Relaxed structures from a DFT study of the aqueous cleavage of the Ti-N bond of Ti(OH)3-NHTi(OH)3 (a cluster model of the oxidised surface of a nitride of Ti) by water (helped by NH3); 3 further explicit waters, hydrolysis

They can include metastable forms and fragments. Learned potentials proposed many of the starting structures.

The reactants' complex (18 H, 2 N, 10 O and 2 Ti atoms, singlet), relaxed in B3LYP-D4 in a continuum of water:
32
pbc="F F F"
O 0.094 -1.953 0.161
Ti -1.465 -0.928 0.167
O -2.251 -0.969 -1.311
O -2.575 -1.371 1.612
N -0.763 0.989 0.38
Ti 1.23 1.397 -0.38
O 2.612 0.402 -1.306
O 0.435 1.965 -2.026
O 1.797 2.757 0.384
O 0.725 0.773 3.604
N -0.507 -0.254 -3.375
O -1.8 -0.195 3.942
O 1.546 -1.875 -2.207
O 1.7 0.004 1.238
H 0.58 -2.105 -0.684
H 2.216 -2.507 -2.506
H -3.527 -1.534 1.529
H -1.401 1.663 -0.052
H 3.436 0.23 -0.827
H 0.132 2.876 -2.148
H -0.799 -0.2 -4.354
H 0.66 1.74 3.602
H -0.208 0.452 3.72
H -1.293 -0.556 -2.757
H -0.174 0.679 -3.022
H 0.263 -0.937 -3.253
H -2.432 0.515 4.129
H -2.127 -0.618 3.107
H 1.34 0.272 2.131
H 2.043 -1.064 -1.895
H -0.753 1.205 1.384
H 1.264 -0.853 1.012

The products' complex (18 H, 2 N, 10 O and 2 Ti atoms, singlet), relaxed in B3LYP-D4 in a continuum of water:
32
pbc="F F F"
O -2.342 0.623 2.359
Ti -1.807 0.756 0.556
O -0.532 1.809 0.298
O -0.77 -1.06 0.864
N -3.405 2.259 0.3
Ti 1.043 -1.234 -2.53
O -0.599 -0.554 -3.011
O 1.51 -2.585 -3.74
O 2.34 0.157 -2.551
O -2.411 -0.002 -1.096
N 2.183 1.349 -0.031
O 2.682 -1.22 1.16
O 0.686 -1.204 3.185
O 1 -1.8 -0.922
H -2.023 1.262 3.014
H 0.52 -1.957 3.774
H -0.292 -1.124 1.726
H -3.385 2.691 -0.628
H -1.29 -0.356 -2.322
H 1.829 -3.451 -3.448
H 2.456 0.541 0.566
H 2.441 0.681 -3.361
H -3.11 -0.673 -1.078
H 2.31 1.052 -1.027
H 2.765 2.163 0.181
H 1.17 1.573 0.128
H 2.121 -1.523 0.403
H 2.082 -1.257 1.932
H -3.344 3.017 0.985
H 0.62 -0.419 3.752
H -4.333 1.839 0.409
H -0.117 -1.35 0.152
